Relaxed structures from a DFT study of V on Si's site at the C core of the basal 90° Shockley partial in SiC (P63mc)

They can include metastable forms and reference structures, such as a clean host or a free molecule. Learned potentials proposed many of the starting structures, and made any amorphous part.

The defect in the dipole's cell (C448Si447V, charge -1, net moment 2 μB), relaxed in r2SCAN:
896
Lattice="19.5527 -20.1928 -1.5565 17.7566 20.1928 1.5522 0 0 12.3107" pbc="T T T"
Si 8.969 -2.383 -0.175
C 8.89 -5.506 -0.059
C 17.578 -17.966 -0.017
Si 19.374 -17.346 -0.015
C 19.456 -15.45 -0.015
Si 15.94 -14.796 -0.014
Si 21.248 -14.826 -0.017
C 15.97 -12.905 -0.013
C 21.284 -12.92 -0.016
Si 14.206 -12.276 -0.012
Si 19.514 -12.289 -0.014
Si 24.853 -12.308 -0.021
C 14.205 -10.403 -0.012
C 19.521 -10.395 -0.013
C 24.865 -10.394 -0.015
Si 12.429 -9.791 -0.013
Si 17.743 -9.766 -0.011
Si 23.084 -9.755 -0.014
Si 28.433 -9.759 -0.017
C 12.412 -7.919 -0.017
C 17.72 -7.873 -0.01
C 23.075 -7.843 -0.01
C 28.442 -7.829 -0.01
Si 8.883 -7.352 -0.033
Si 14.17 -7.283 -0.011
Si 19.489 -7.241 -0.009
Si 24.858 -7.197 -0.009
Si 30.234 -7.205 -0.018
C 14.131 -5.407 -0.007
C 19.436 -5.35 -0.007
C 24.828 -5.284 -0.004
C 30.26 -5.287 -0.022
Si 10.642 -4.885 -0.015
Si 5.41 -4.795 -0.014
Si 15.874 -4.748 -0.005
Si 21.201 -4.706 -0.009
Si 32.081 -4.689 -0.013
Si 26.618 -4.617 0.03
C 10.653 -3.056 -0.004
C 5.488 -2.901 -0.007
C 15.775 -2.857 0.002
C 21.086 -2.81 -0.011
C 32.161 -2.784 -0.019
Si 13.988 -2.253 0.005
Si 3.76 -2.238 0.003
Si 19.266 -2.198 -0.004
Si 24.641 -2.115 0.012
Si 30.374 -2.107 -0.03
C 3.911 -0.396 0.036
C 13.787 -0.366 0.028
C 19.057 -0.312 -0.001
C 36.004 -0.305 -0.009
C 26.563 -2.683 0.091
Si 11.989 0.229 0.075
V 5.934 0.199 0.213
Si 27.169 0.537 0.37
Si 9.398 0.197 1.225
C 8.091 -3.036 1.38
Si 25.078 0.535 1.404
C 8.966 2.095 1.416
C 20.231 -17.979 1.529
C 22.12 -15.465 1.524
C 16.806 -15.432 1.524
Si 18.586 -14.81 1.523
Si 23.921 -14.846 1.518
C 13.326 -12.883 1.527
C 18.623 -12.912 1.524
C 23.952 -12.931 1.521
Si 16.857 -12.282 1.525
Si 22.179 -12.294 1.523
C 11.549 -10.412 1.527
C 16.86 -10.398 1.526
C 22.19 -10.392 1.525
C 27.54 -10.405 1.522
Si 9.772 -9.808 1.525
Si 15.084 -9.777 1.527
Si 20.408 -9.762 1.527
Si 25.761 -9.753 1.524
C 9.765 -7.945 1.514
C 15.063 -7.894 1.527
C 20.391 -7.861 1.529
C 25.762 -7.829 1.529
Si 11.529 -7.326 1.527
Si 16.824 -7.257 1.529
Si 22.167 -7.225 1.529
Si 27.549 -7.186 1.534
C 6.258 -5.455 1.518
C 11.511 -5.468 1.531
C 16.773 -5.371 1.533
C 22.118 -5.33 1.531
C 27.556 -5.266 1.546
Si 8.033 -4.877 1.464
Si 13.242 -4.787 1.532
Si 18.526 -4.726 1.532
Si 23.891 -4.675 1.533
Si 29.384 -4.655 1.531
C 2.879 -2.885 1.545
C 13.172 -2.898 1.544
C 18.413 -2.833 1.535
C 23.775 -2.781 1.536
C 29.453 -2.758 1.532
Si 6.398 -2.343 1.548
Si 11.398 -2.312 1.531
Si 16.61 -2.217 1.543
Si 21.938 -2.175 1.533
Si 33.116 -2.173 1.525
C 21.692 -0.292 1.531
C 33.356 -0.281 1.498
Si 3.142 0.291 1.541
Si 19.893 0.328 1.541
Si 35.16 0.335 1.521
Si 29.925 0.395 1.523
C 3.359 2.191 1.54
C 19.725 2.22 1.543
Si 5.199 2.8 1.518
Si 10.747 2.754 1.517
Si 16.152 2.821 1.547
Si 21.468 2.865 1.54
Si 31.858 2.893 1.542
C 5.247 4.715 1.538
C 10.69 4.662 1.531
C 16.068 4.712 1.543
C 21.396 4.749 1.545
C 31.921 4.779 1.541
Si 7.058 5.311 1.505
Si 12.468 5.315 1.54
Si 17.837 5.355 1.543
Si 28.426 5.458 1.547
C 7.079 7.237 1.526
C 12.445 7.228 1.541
C 17.798 7.25 1.543
C 23.118 7.282 1.548
C 28.425 7.321 1.543
Si 10.656 7.857 1.537
Si 16.012 7.869 1.543
Si 21.341 7.887 1.545
Si 26.65 7.916 1.548
C 10.659 9.776 1.542
C 16.007 9.764 1.543
C 21.329 9.764 1.543
C 26.643 9.775 1.539
Si 14.229 10.402 1.543
Si 19.558 10.397 1.543
Si 24.867 10.384 1.541
C 24.866 12.25 1.536
C 14.251 12.309 1.546
C 19.572 12.286 1.544
Si 16.04 12.93 1.545
Si 21.349 12.903 1.542
C 16.094 14.823 1.547
C 21.389 14.782 1.543
Si 17.892 15.449 1.547
Si 16.256 17.994 1.549
Si 27.66 -2.092 1.607
C 11.166 -0.422 1.594
C 1.321 -0.319 1.559
C 16.393 -0.331 1.56
Si 14.569 0.284 1.585
C 14.382 2.178 1.552
C 30.082 2.288 1.557
C 24.91 2.386 1.551
Si 26.662 2.991 1.602
C 26.664 4.846 1.573
Si 23.146 5.404 1.551
C 18.001 17.344 1.552
C 28.154 -0.239 1.736
C 6.886 -0.561 1.883
C 8.356 -0.559 2.554
Si 8.837 -2.373 2.929
Si 8.883 -7.341 3.049
C 8.883 -5.485 3.027
Si 24.682 -2.119 3.044
C 24.409 -0.237 3.001
C 30.817 -0.249 3.013
Si 22.553 0.36 3.049
Si 32.562 0.36 3.05
Si 7.941 2.714 2.97
C 7.956 4.644 3.025
C 17.573 -17.964 3.062
Si 19.368 -17.342 3.063
C 19.452 -15.447 3.063
Si 15.95 -14.782 3.064
Si 21.243 -14.824 3.06
C 15.977 -12.897 3.065
C 21.281 -12.919 3.061
Si 14.209 -12.278 3.067
Si 19.512 -12.289 3.064
Si 24.855 -12.309 3.056
C 14.207 -10.405 3.067
C 19.52 -10.395 3.066
C 24.867 -10.395 3.062
Si 12.432 -9.796 3.065
Si 17.742 -9.767 3.066
Si 23.085 -9.755 3.064
Si 28.433 -9.759 3.063
C 12.418 -7.928 3.062
C 17.719 -7.874 3.068
C 23.076 -7.843 3.067
C 28.442 -7.828 3.073
Si 14.173 -7.284 3.065
Si 19.488 -7.242 3.068
Si 24.858 -7.198 3.067
Si 30.234 -7.205 3.075
C 14.134 -5.408 3.067
C 19.434 -5.352 3.071
C 24.831 -5.288 3.069
C 30.261 -5.288 3.083
Si 5.41 -4.818 3.068
Si 10.624 -4.838 3.055
Si 15.874 -4.747 3.072
Si 21.199 -4.708 3.07
Si 32.087 -4.697 3.073
Si 26.621 -4.62 3.075
C 10.596 -2.953 3.066
C 5.496 -2.948 3.079
C 15.772 -2.854 3.08
C 21.08 -2.815 3.071
C 32.18 -2.802 3.077
C 26.57 -2.687 3.078
Si 3.79 -2.249 3.072
Si 13.98 -2.248 3.089
Si 19.263 -2.199 3.075
Si 30.412 -2.111 3.068
C 3.987 -0.353 3.091
C 13.703 -0.367 3.144
C 19.046 -0.315 3.074
C 35.99 -0.302 3.076
Si 5.795 0.24 3.148
Si 0.496 0.32 3.091
Si 17.246 0.311 3.087
C 6.072 2.138 3.063
C 11.664 2.119 3.089
C 17.071 2.204 3.083
C 22.354 2.246 3.082
C 32.709 2.255 3.074
C 27.526 2.377 3.148
Si 2.495 2.826 3.08
Si 13.451 2.781 3.091
Si 18.824 2.843 3.08
Si 24.07 2.929 3.101
Si 34.486 2.87 3.073
Si 29.276 2.999 3.092
C 13.378 4.681 3.081
C 18.741 4.73 3.081
C 24.03 4.8 3.101
C 29.3 4.851 3.082
Si 9.758 5.278 3.064
Si 15.156 5.334 3.083
Si 20.5 5.373 3.083
Si 25.782 5.445 3.107
Si 31.07 5.436 3.08
C 9.759 7.211 3.074
C 15.123 7.238 3.082
C 20.463 7.261 3.083
C 25.769 7.31 3.091
Si 7.978 7.865 3.068
Si 13.333 7.86 3.081
Si 18.683 7.878 3.082
Si 23.994 7.904 3.086
Si 29.31 7.918 3.082
C 13.332 9.768 3.082
C 18.672 9.764 3.082
C 23.983 9.769 3.081
Si 11.553 10.421 3.081
Si 16.898 10.399 3.082
Si 22.211 10.391 3.081
C 11.568 12.345 3.084
C 16.918 12.295 3.083
C 22.217 12.269 3.08
Si 18.699 12.917 3.083
Si 23.99 12.872 3.074
Si 13.366 12.952 3.083
C 18.75 14.803 3.086
C 13.41 14.851 3.084
Si 20.537 15.425 3.087
Si 15.222 15.467 3.085
C 15.325 17.365 3.086
Si 18.908 17.979 3.095
Si 11.82 0.218 3.191
Si 27.874 0.564 3.442
Si 8.364 0.203 4.326
C 8.064 -3.012 4.509
Si 29.968 0.54 4.471
C 8.8 2.081 4.508
C 20.229 -17.978 4.601
C 22.119 -15.463 4.598
C 16.803 -15.434 4.603
Si 18.585 -14.81 4.603
Si 23.92 -14.848 4.592
C 13.323 -12.89 4.606
C 18.622 -12.912 4.603
C 23.953 -12.934 4.594
Si 16.857 -12.282 4.605
Si 22.178 -12.295 4.599
C 11.55 -10.412 4.604
C 16.859 -10.397 4.606
C 22.19 -10.392 4.603
C 27.539 -10.407 4.598
Si 9.773 -9.809 4.6
Si 15.084 -9.775 4.605
Si 20.409 -9.761 4.604
Si 25.761 -9.751 4.601
C 9.767 -7.948 4.588
C 15.062 -7.891 4.606
C 20.392 -7.859 4.607
C 25.761 -7.827 4.607
Si 11.529 -7.325 4.593
Si 16.823 -7.256 4.607
Si 22.169 -7.222 4.606
Si 27.544 -7.177 4.612
C 6.259 -5.466 4.6
C 11.511 -5.464 4.589
C 16.772 -5.371 4.611
C 22.125 -5.324 4.608
C 27.533 -5.242 4.625
Si 8.022 -4.869 4.563
Si 13.249 -4.799 4.608
Si 18.525 -4.726 4.611
Si 23.903 -4.668 4.606
Si 29.338 -4.604 4.608
C 2.891 -2.866 4.617
C 13.188 -2.92 4.619
C 18.412 -2.834 4.614
C 23.809 -2.765 4.599
C 29.335 -2.63 4.604
Si 11.42 -2.369 4.635
Si 6.381 -2.294 4.61
Si 16.611 -2.217 4.619
Si 21.949 -2.173 4.603
Si 33.126 -2.174 4.607
C 1.361 -0.318 4.633
C 16.407 -0.332 4.626
C 21.693 -0.293 4.58
C 33.355 -0.282 4.605
Si 3.19 0.295 4.65
Si 14.596 0.286 4.643
Si 19.891 0.328 4.603
Si 35.154 0.337 4.615
Si 25.118 0.387 4.6
C 3.369 2.188 4.626
C 14.399 2.18 4.625
C 19.72 2.22 4.617
C 24.957 2.285 4.633
C 30.14 2.39 4.62
Si 10.681 2.683 4.601
Si 5.205 2.783 4.619
Si 16.161 2.824 4.622
Si 21.462 2.865 4.618
Si 31.891 2.936 4.615
C 10.656 4.621 4.611
C 5.255 4.692 4.612
C 16.073 4.714 4.62
C 21.393 4.75 4.621
C 26.662 4.833 4.649
C 31.94 4.808 4.617
Si 7.064 5.294 4.585
Si 12.451 5.295 4.617
Si 17.84 5.356 4.62
Si 23.14 5.416 4.627
Si 28.426 5.447 4.631
C 7.08 7.226 4.603
C 12.436 7.216 4.618
C 17.8 7.251 4.621
C 23.114 7.289 4.625
C 28.426 7.315 4.623
Si 10.652 7.855 4.614
Si 16.014 7.87 4.62
Si 21.339 7.89 4.622
Si 26.651 7.914 4.627
C 10.658 9.775 4.618
C 16.007 9.765 4.621
C 21.327 9.766 4.62
C 26.644 9.773 4.617
Si 14.23 10.405 4.62
Si 19.557 10.396 4.621
Si 24.868 10.385 4.618
C 14.251 12.311 4.622
C 19.571 12.284 4.622
C 24.867 12.253 4.613
Si 16.04 12.93 4.622
Si 21.347 12.897 4.621
C 16.093 14.824 4.624
C 21.389 14.773 4.622
Si 17.891 15.451 4.625
C 17.998 17.346 4.632
Si 16.251 17.995 4.628
Si 27.379 -2.064 4.673
C 6.607 -0.399 4.705
Si 26.668 2.973 4.675
C 11.031 -0.539 4.845
C 26.893 -0.232 4.798
C 9.496 -0.555 5.546
Si 8.975 -2.386 5.985
C 17.577 -17.965 6.137
Si 19.372 -17.343 6.141
C 19.454 -15.448 6.14
Si 15.94 -14.796 6.142
Si 21.245 -14.825 6.139
C 15.97 -12.905 6.143
C 21.283 -12.919 6.139
Si 14.206 -12.276 6.143
Si 19.513 -12.288 6.141
Si 24.852 -12.307 6.133
C 14.205 -10.403 6.143
C 19.52 -10.395 6.143
C 24.866 -10.393 6.139
Si 12.429 -9.792 6.143
Si 17.743 -9.766 6.144
Si 23.084 -9.754 6.142
Si 28.433 -9.759 6.138
C 12.412 -7.919 6.14
C 17.72 -7.873 6.146
C 23.075 -7.842 6.145
C 28.442 -7.829 6.145
Si 8.883 -7.354 6.124
Si 14.171 -7.283 6.146
Si 19.489 -7.241 6.146
Si 24.858 -7.197 6.146
Si 30.234 -7.205 6.137
C 8.891 -5.508 6.099
C 19.436 -5.35 6.148
C 30.259 -5.287 6.133
Si 10.645 -4.889 6.142
Si 5.41 -4.81 6.136
Si 21.201 -4.706 6.147
Si 32.08 -4.689 6.142
C 5.492 -2.927 6.138
C 21.086 -2.81 6.145
C 32.159 -2.784 6.137
Si 30.373 -2.107 6.125
C 24.233 -0.261 6.104
C 36.007 -0.304 6.144
C 30.637 -0.216 6.078
Si 22.489 0.35 6.13
Si 32.492 0.371 6.122
C 11.691 2.121 6.145
Si 7.953 2.723 6.092
C 7.958 4.648 6.125
Si 9.758 5.282 6.144
Si 7.977 7.864 6.145
C 14.131 -5.407 6.151
C 24.828 -5.284 6.152
Si 15.874 -4.748 6.151
Si 26.618 -4.617 6.186
C 10.656 -3.059 6.155
C 15.777 -2.858 6.159
C 26.562 -2.683 6.246
Si 13.991 -2.254 6.164
Si 3.792 -2.237 6.161
Si 19.266 -2.198 6.151
Si 24.641 -2.115 6.167
C 13.789 -0.367 6.187
C 4.054 -0.345 6.216
C 19.057 -0.313 6.154
Si 11.993 0.228 6.233
Si 0.5 0.322 6.159
Si 17.241 0.311 6.168
C 6.099 2.146 6.179
C 17.069 2.203 6.164
C 22.345 2.246 6.152
C 32.696 2.257 6.153
C 27.514 2.354 6.227
Si 2.487 2.832 6.159
Si 13.464 2.793 6.155
Si 18.824 2.84 6.16
Si 24.065 2.934 6.155
Si 29.268 2.946 6.174
Si 34.481 2.868 6.154
C 13.383 4.688 6.156
C 18.741 4.728 6.16
C 24.027 4.802 6.159
C 29.293 4.819 6.168
Si 15.159 5.338 6.157
Si 20.5 5.372 6.161
Si 25.782 5.442 6.181
Si 31.064 5.424 6.158
C 9.759 7.213 6.152
C 15.124 7.24 6.158
C 20.463 7.261 6.161
C 25.769 7.308 6.168
Si 13.334 7.859 6.156
Si 18.683 7.878 6.16
Si 23.994 7.903 6.163
Si 29.311 7.919 6.16
C 13.334 9.766 6.157
C 18.672 9.764 6.16
C 23.984 9.768 6.158
Si 11.555 10.415 6.158
Si 16.898 10.399 6.16
Si 22.211 10.39 6.159
C 11.574 12.333 6.162
C 16.918 12.297 6.161
C 22.218 12.267 6.158
Si 13.369 12.949 6.163
Si 18.701 12.919 6.16
Si 23.992 12.866 6.155
C 13.416 14.848 6.166
C 18.753 14.807 6.162
Si 20.541 15.431 6.161
Si 15.224 15.466 6.164
C 15.33 17.363 6.167
Si 18.914 17.98 6.17
Si 5.938 0.246 6.282
Si 27.168 0.537 6.525
Si 9.414 0.204 7.365
C 8.071 -3.031 7.526
Si 8.028 -4.877 7.618
Si 25.078 0.534 7.559
C 8.972 2.098 7.569
C 20.229 -17.979 7.68
C 22.119 -15.463 7.678
C 16.806 -15.433 7.68
Si 18.586 -14.81 7.679
Si 23.92 -14.843 7.672
C 13.326 -12.883 7.683
C 18.623 -12.912 7.68
C 23.952 -12.929 7.671
Si 16.858 -12.282 7.681
Si 22.178 -12.293 7.677
C 11.549 -10.412 7.683
C 16.86 -10.398 7.682
C 22.19 -10.391 7.68
C 27.54 -10.404 7.676
Si 9.772 -9.808 7.681
Si 15.084 -9.777 7.683
Si 20.408 -9.761 7.682
Si 25.76 -9.752 7.679
C 9.765 -7.945 7.67
C 15.063 -7.894 7.683
C 20.391 -7.861 7.685
C 25.762 -7.829 7.684
Si 11.529 -7.325 7.685
Si 16.824 -7.257 7.685
Si 22.167 -7.225 7.684
Si 27.549 -7.186 7.689
C 6.256 -5.459 7.673
C 11.51 -5.466 7.69
C 16.773 -5.371 7.689
C 22.118 -5.329 7.687
C 27.556 -5.266 7.701
Si 13.241 -4.787 7.689
Si 18.526 -4.726 7.688
Si 23.891 -4.675 7.689
Si 29.384 -4.655 7.687
C 2.886 -2.873 7.69
C 13.17 -2.897 7.701
C 18.414 -2.833 7.691
C 23.775 -2.781 7.691
C 29.452 -2.758 7.687
Si 6.371 -2.353 7.684
Si 11.397 -2.31 7.689
Si 16.611 -2.216 7.699
Si 21.938 -2.175 7.689
Si 33.115 -2.173 7.679
C 1.337 -0.317 7.696
C 16.394 -0.331 7.716
C 21.693 -0.293 7.686
C 33.354 -0.281 7.651
Si 3.149 0.301 7.713
Si 14.571 0.285 7.742
Si 19.893 0.328 7.696
Si 35.157 0.336 7.672
Si 29.924 0.395 7.678
C 3.352 2.196 7.698
C 14.384 2.178 7.707
C 19.725 2.22 7.698
C 30.082 2.288 7.712
C 24.91 2.386 7.707
Si 5.183 2.8 7.695
Si 10.752 2.757 7.673
Si 16.153 2.821 7.702
Si 21.468 2.865 7.696
Si 31.858 2.893 7.697
C 5.247 4.705 7.685
C 10.689 4.662 7.686
C 16.069 4.712 7.698
C 21.396 4.749 7.701
C 26.665 4.846 7.729
C 31.921 4.78 7.697
Si 7.056 5.309 7.663
Si 12.469 5.316 7.695
Si 17.838 5.355 7.698
Si 23.146 5.404 7.707
Si 28.426 5.458 7.703
C 7.077 7.234 7.681
C 12.444 7.228 7.696
C 17.798 7.25 7.698
C 23.119 7.282 7.703
C 28.426 7.321 7.698
Si 10.654 7.855 7.693
Si 16.013 7.87 7.698
Si 21.341 7.887 7.7
Si 26.651 7.915 7.704
C 10.658 9.775 7.696
C 16.007 9.764 7.698
C 21.329 9.763 7.698
C 26.644 9.774 7.695
Si 14.229 10.402 7.698
Si 19.558 10.396 7.698
Si 24.867 10.383 7.697
C 24.867 12.248 7.692
C 14.251 12.309 7.701
C 19.572 12.285 7.699
Si 16.041 12.93 7.7
Si 21.348 12.899 7.697
C 16.095 14.823 7.702
C 21.39 14.779 7.697
Si 17.892 15.45 7.702
C 18.002 17.345 7.706
Si 16.255 17.994 7.703
Si 27.66 -2.092 7.762
C 11.166 -0.42 7.758
Si 26.662 2.991 7.757
C 6.75 -0.518 7.899
C 28.153 -0.239 7.892
C 8.283 -0.526 8.618
Si 8.803 -2.352 9.069
Si 7.94 2.718 9.128
C 17.574 -17.965 9.217
Si 19.37 -17.345 9.22
C 19.453 -15.449 9.218
Si 15.951 -14.783 9.22
Si 21.245 -14.825 9.217
C 15.977 -12.898 9.221
C 21.283 -12.919 9.217
Si 14.209 -12.278 9.223
Si 19.513 -12.289 9.219
Si 24.855 -12.309 9.21
C 14.207 -10.405 9.222
C 19.52 -10.395 9.221
C 24.867 -10.394 9.217
Si 12.432 -9.795 9.221
Si 17.742 -9.767 9.222
Si 23.084 -9.755 9.22
Si 28.433 -9.758 9.218
C 12.418 -7.928 9.218
C 17.72 -7.874 9.224
C 23.076 -7.843 9.223
C 28.442 -7.828 9.228
Si 8.882 -7.338 9.204
Si 14.173 -7.284 9.221
Si 19.488 -7.242 9.224
Si 24.858 -7.198 9.223
Si 30.234 -7.205 9.23
C 8.878 -5.481 9.181
C 14.134 -5.407 9.223
C 19.435 -5.352 9.227
C 24.831 -5.288 9.224
C 30.261 -5.288 9.238
Si 5.407 -4.815 9.221
Si 10.616 -4.83 9.209
Si 15.873 -4.746 9.228
Si 21.199 -4.708 9.226
Si 32.087 -4.697 9.228
Si 26.621 -4.62 9.23
C 5.491 -2.944 9.226
C 10.574 -2.937 9.217
C 15.772 -2.853 9.236
C 21.08 -2.815 9.226
C 32.18 -2.802 9.232
C 26.571 -2.687 9.233
Si 3.781 -2.248 9.232
Si 13.979 -2.247 9.245
Si 19.263 -2.199 9.231
Si 24.682 -2.119 9.2
Si 30.412 -2.111 9.224
C 3.96 -0.352 9.249
C 19.047 -0.315 9.229
C 35.987 -0.302 9.22
C 24.409 -0.237 9.156
C 30.817 -0.249 9.168
Si 0.491 0.32 9.236
Si 17.247 0.311 9.243
Si 22.553 0.36 9.205
Si 32.562 0.36 9.205
C 6.068 2.139 9.212
C 11.665 2.122 9.245
C 17.071 2.204 9.239
C 22.354 2.246 9.237
C 32.709 2.255 9.229
Si 2.492 2.828 9.245
Si 13.452 2.782 9.247
Si 18.824 2.843 9.235
Si 34.486 2.869 9.228
Si 29.277 2.999 9.247
C 7.955 4.647 9.18
C 13.379 4.682 9.236
C 18.741 4.73 9.236
C 29.3 4.851 9.237
Si 9.758 5.28 9.221
Si 15.157 5.335 9.238
Si 20.5 5.374 9.238
Si 31.071 5.436 9.236
C 9.759 7.212 9.23
C 15.123 7.239 9.237
C 20.463 7.261 9.238
C 25.769 7.31 9.247
Si 7.978 7.866 9.224
Si 13.333 7.861 9.236
Si 18.683 7.878 9.237
Si 23.994 7.904 9.242
Si 29.31 7.918 9.238
C 13.332 9.768 9.237
C 18.672 9.764 9.237
C 23.983 9.768 9.236
Si 11.553 10.421 9.235
Si 16.898 10.399 9.237
Si 22.211 10.39 9.236
C 11.568 12.345 9.239
C 16.918 12.296 9.239
C 22.217 12.267 9.235
Si 18.7 12.918 9.238
Si 23.99 12.869 9.23
Si 13.366 12.952 9.238
C 18.753 14.806 9.24
C 13.41 14.851 9.239
Si 20.54 15.428 9.238
Si 15.221 15.467 9.24
C 15.324 17.365 9.239
Si 18.91 17.979 9.245
C 13.704 -0.365 9.3
Si 5.759 0.243 9.292
C 27.526 2.377 9.303
Si 24.07 2.929 9.257
C 24.03 4.8 9.256
Si 25.782 5.444 9.262
Si 11.821 0.221 9.352
Si 27.875 0.564 9.598
Si 8.322 0.217 10.454
Si 29.969 0.54 10.627
Si 23.924 -14.847 10.747
C 23.954 -12.932 10.75
C 9.766 -7.947 10.742
Si 11.527 -7.322 10.747
C 11.507 -5.459 10.741
Si 8.018 -4.862 10.717
C 8.054 -3.006 10.66
C 21.693 -0.293 10.736
C 8.801 2.088 10.658
Si 7.064 5.3 10.743
C 20.231 -17.981 10.757
C 22.121 -15.464 10.753
C 16.804 -15.435 10.758
Si 18.586 -14.812 10.759
C 13.322 -12.89 10.761
C 18.623 -12.913 10.759
Si 16.858 -12.282 10.76
Si 22.18 -12.295 10.755
C 11.55 -10.412 10.76
C 16.86 -10.398 10.761
C 22.19 -10.392 10.758
C 27.54 -10.405 10.754
Si 9.773 -9.808 10.755
Si 15.084 -9.775 10.761
Si 20.409 -9.761 10.76
Si 25.761 -9.752 10.757
C 15.062 -7.892 10.761
C 20.392 -7.859 10.762
C 25.76 -7.827 10.762
Si 16.823 -7.256 10.763
Si 22.169 -7.222 10.762
Si 27.544 -7.177 10.767
C 6.255 -5.458 10.757
C 16.772 -5.371 10.766
C 22.125 -5.324 10.764
C 27.534 -5.242 10.78
Si 13.246 -4.797 10.762
Si 18.526 -4.726 10.766
Si 23.903 -4.668 10.762
Si 29.338 -4.604 10.763
C 2.88 -2.884 10.763
C 13.182 -2.918 10.772
C 18.412 -2.834 10.769
C 23.809 -2.765 10.754
C 29.335 -2.63 10.759
Si 11.411 -2.362 10.787
Si 6.37 -2.278 10.761
Si 16.611 -2.217 10.774
Si 21.949 -2.173 10.758
Si 33.127 -2.174 10.762
Si 27.38 -2.064 10.828
C 6.593 -0.421 10.774
C 1.329 -0.319 10.772
C 16.408 -0.331 10.781
C 33.357 -0.282 10.759
Si 3.158 0.287 10.813
Si 14.597 0.287 10.799
Si 19.892 0.328 10.758
Si 35.157 0.336 10.768
Si 25.118 0.387 10.755
C 3.37 2.188 10.78
C 14.399 2.181 10.781
C 19.72 2.22 10.773
C 24.957 2.285 10.788
C 30.14 2.39 10.775
Si 10.677 2.685 10.756
Si 5.217 2.789 10.787
Si 16.16 2.824 10.778
Si 21.462 2.865 10.773
Si 31.892 2.936 10.771
Si 26.668 2.973 10.831
C 10.658 4.624 10.765
C 5.253 4.707 10.756
C 16.073 4.714 10.775
C 21.393 4.75 10.777
C 26.662 4.833 10.804
C 31.94 4.808 10.773
Si 12.451 5.296 10.771
Si 17.84 5.356 10.776
Si 23.14 5.416 10.783
Si 28.426 5.447 10.786
C 7.081 7.231 10.758
C 12.437 7.218 10.772
C 17.8 7.251 10.776
C 23.114 7.289 10.78
C 28.425 7.315 10.779
Si 10.654 7.858 10.769
Si 16.014 7.87 10.775
Si 21.339 7.89 10.777
Si 26.651 7.914 10.782
C 10.659 9.777 10.772
C 16.007 9.765 10.776
C 21.327 9.766 10.776
C 26.643 9.773 10.773
Si 14.23 10.405 10.775
Si 19.557 10.396 10.776
Si 24.868 10.386 10.774
C 14.25 12.312 10.777
C 19.57 12.284 10.777
C 24.866 12.255 10.77
Si 16.04 12.93 10.777
Si 21.347 12.897 10.774
C 16.093 14.823 10.778
C 21.388 14.773 10.774
Si 17.891 15.45 10.779
C 17.997 17.346 10.78
Si 16.25 17.995 10.779
C 11.022 -0.533 10.998
C 26.893 -0.232 10.954
C 9.476 -0.553 11.676
C 30.639 -0.216 12.233
Si 7.946 2.743 12.243
C 24.233 -0.261 12.259
Si 0.498 0.316 12.316
Si 17.241 0.311 12.323
Si 22.489 0.35 12.285
Si 32.496 0.371 12.278
C 11.69 2.122 12.299
C 6.128 2.248 12.319
C 17.068 2.203 12.319
C 22.345 2.246 12.308
C 32.697 2.256 12.308
Si 2.494 2.827 12.313
Si 13.462 2.794 12.31
Si 18.824 2.84 12.315
Si 24.065 2.934 12.31
Si 29.268 2.947 12.33
Si 34.483 2.866 12.31
C 7.975 4.671 12.279
C 13.383 4.689 12.311
C 18.741 4.728 12.315
C 24.027 4.802 12.314
C 29.293 4.819 12.323
Si 9.763 5.293 12.299
Si 15.159 5.338 12.312
Si 20.5 5.372 12.316
Si 25.782 5.442 12.336
Si 31.064 5.424 12.314
C 9.765 7.221 12.307
C 15.124 7.24 12.313
C 20.463 7.261 12.316
C 25.769 7.309 12.323
Si 7.979 7.866 12.301
Si 13.334 7.859 12.311
Si 18.683 7.878 12.316
Si 23.993 7.903 12.319
Si 29.31 7.919 12.315
C 13.334 9.766 12.313
C 18.672 9.764 12.315
C 23.983 9.769 12.314
Si 11.555 10.416 12.313
Si 16.898 10.399 12.315
Si 22.211 10.391 12.314
C 11.574 12.334 12.317
C 16.917 12.296 12.316
C 22.217 12.269 12.313
Si 13.369 12.949 12.318
Si 18.699 12.918 12.316
Si 23.99 12.871 12.311
C 13.416 14.848 12.321
C 18.749 14.803 12.317
Si 20.536 15.426 12.314
Si 15.225 15.466 12.319
C 15.332 17.363 12.321
Si 18.909 17.98 12.321
C 27.514 2.354 12.382
